Relaxed surfaces of BaNiTeO6 (P312)

Miller indices refer to the conventional cell with roughly a = 5.1 Å, c = 5.9 Å. A slab's termination, or an adsorbate's site, needn't be the most stable one. Unless it was free, the lattice is the bulk crystal's, which may come from another functional.

A (0001) slab (4 Ba, 4 Ni, 24 O and 4 Te atoms), relaxed in r2SCAN:
36
Lattice="5.0413 0 0 0 8.7318 0 0 0 27.5195" pbc="T T F"
Ba 5.022 0.01 8.332
O 3.473 6.096 9.692
O 1.002 7.082 9.74
O 3.046 8.727 9.718
O 0.916 1.667 9.803
O 3.518 2.696 9.755
O 0.635 4.288 9.773
Ni 5.025 2.92 10.841
Te 5.037 5.775 10.776
Ni 2.531 7.264 10.808
Te 2.519 1.499 10.874
O 4.109 1.675 11.928
O 1.514 2.735 11.937
O 4.411 4.323 11.89
O 1.59 6.042 11.866
O 4.068 7.077 11.855
O 1.932 8.708 11.898
Ba 0.006 0.001 13.754
Ba 2.515 4.367 13.765
O 0.589 4.342 15.621
O 3.452 6.04 15.592
O 1.006 7.101 15.582
O 3.15 8.689 15.629
O 0.93 1.676 15.653
O 3.494 2.711 15.664
Te 0.002 5.865 16.645
Te 2.525 1.409 16.743
Ni 5.031 2.898 16.711
Ni 2.537 7.286 16.679
O 1.605 6.033 17.717
O 1.886 8.654 17.747
O 4.089 1.73 17.828
O 1.518 2.716 17.779
O 4.516 4.361 17.802
O 4.044 7.062 17.764
Ba 2.54 4.376 19.188

A (0001) slab with H added as an adsorbate (4 Ba, 1 H, 4 Ni, 24 O and 4 Te atoms, net moment 1 μB), relaxed in r2SCAN with the first 25 atoms held:
37
Lattice="5.0413 0 0 0 8.7318 0 0 0 27.5195" pbc="T T F"
Ba 5.022 0.01 7.082
O 3.473 6.096 8.442
O 3.518 2.696 8.505
O 0.635 4.288 8.523
O 1.002 7.082 8.49
O 3.046 8.727 8.468
O 0.916 1.667 8.553
Te 5.037 5.775 9.526
Te 2.519 1.499 9.624
Ni 5.025 2.92 9.591
Ni 2.531 7.264 9.558
O 4.411 4.323 10.64
O 1.59 6.042 10.616
O 4.068 7.077 10.605
O 1.932 8.708 10.648
O 4.109 1.675 10.678
O 1.514 2.735 10.687
Ba 0.006 0.001 12.504
Ba 2.515 4.367 12.515
O 3.452 6.04 14.342
O 1.006 7.101 14.332
O 0.93 1.676 14.403
O 3.494 2.711 14.414
O 0.589 4.342 14.371
O 3.15 8.689 14.379
Te 2.53 1.421 15.44
Te 0.004 5.843 15.386
Ni 2.524 7.287 15.417
Ni 0.091 2.905 15.499
O 1.841 8.666 16.45
O 1.603 6.053 16.462
O 4.053 7.076 16.504
H 4.613 0.619 16.637
O 4.159 1.486 16.646
O 1.697 2.656 16.63
O 4.573 4.338 16.602
Ba 2.555 4.46 17.952

A (0001) slab (4 Ba, 4 Ni, 24 O and 4 Te atoms), relaxed in HSE06+D4 with the first 25 atoms held:
36
Lattice="5.0413 0 0 0 8.7318 0 0 0 27.5195" pbc="T T F"
Ba 5.022 0.01 7.082
O 3.473 6.096 8.442
O 3.518 2.696 8.505
O 0.635 4.288 8.523
O 1.002 7.082 8.49
O 3.046 8.727 8.468
O 0.916 1.667 8.553
Te 5.037 5.775 9.526
Te 2.519 1.499 9.624
Ni 5.025 2.92 9.591
Ni 2.531 7.264 9.558
O 4.411 4.323 10.64
O 1.59 6.042 10.616
O 4.068 7.077 10.605
O 1.932 8.708 10.648
O 4.109 1.675 10.678
O 1.514 2.735 10.687
Ba 0.006 0.001 12.504
Ba 2.515 4.367 12.515
O 3.452 6.04 14.342
O 1.006 7.101 14.332
O 0.93 1.676 14.403
O 3.494 2.711 14.414
O 0.589 4.342 14.371
O 3.15 8.689 14.379
Ni 5.031 2.895 15.443
Te 0.002 5.866 15.375
Ni 2.537 7.287 15.414
Te 2.525 1.408 15.474
O 1.598 6.041 16.439
O 4.088 1.737 16.543
O 1.515 2.709 16.499
O 4.519 4.359 16.517
O 4.038 7.053 16.483
O 1.902 8.655 16.47
Ba 2.54 4.379 17.878

A (0001) slab with H added as an adsorbate (4 Ba, 1 H, 4 Ni, 24 O and 4 Te atoms, net moment 1 μB), relaxed in HSE06+D4 with the first 25 atoms held:
37
Lattice="5.0413 0 0 0 8.7318 0 0 0 27.5195" pbc="T T F"
Ba 5.022 0.01 7.082
O 3.473 6.096 8.442
O 3.518 2.696 8.505
O 0.635 4.288 8.523
O 1.002 7.082 8.49
O 3.046 8.727 8.468
O 0.916 1.667 8.553
Te 5.037 5.775 9.526
Te 2.519 1.499 9.624
Ni 5.025 2.92 9.591
Ni 2.531 7.264 9.558
O 4.411 4.323 10.64
O 1.59 6.042 10.616
O 4.068 7.077 10.605
O 1.932 8.708 10.648
O 4.109 1.675 10.678
O 1.514 2.735 10.687
Ba 0.006 0.001 12.504
Ba 2.515 4.367 12.515
O 3.452 6.04 14.342
O 1.006 7.101 14.332
O 0.93 1.676 14.403
O 3.494 2.711 14.414
O 0.589 4.342 14.371
O 3.15 8.689 14.379
Te 2.53 1.421 15.422
Te 0.004 5.843 15.367
Ni 2.524 7.288 15.4
Ni 0.094 2.904 15.481
O 1.598 6.059 16.433
O 1.852 8.661 16.417
O 4.047 7.07 16.469
H 4.582 0.612 16.628
O 4.14 1.48 16.617
O 1.694 2.648 16.602
O 4.575 4.339 16.569
Ba 2.554 4.457 17.895
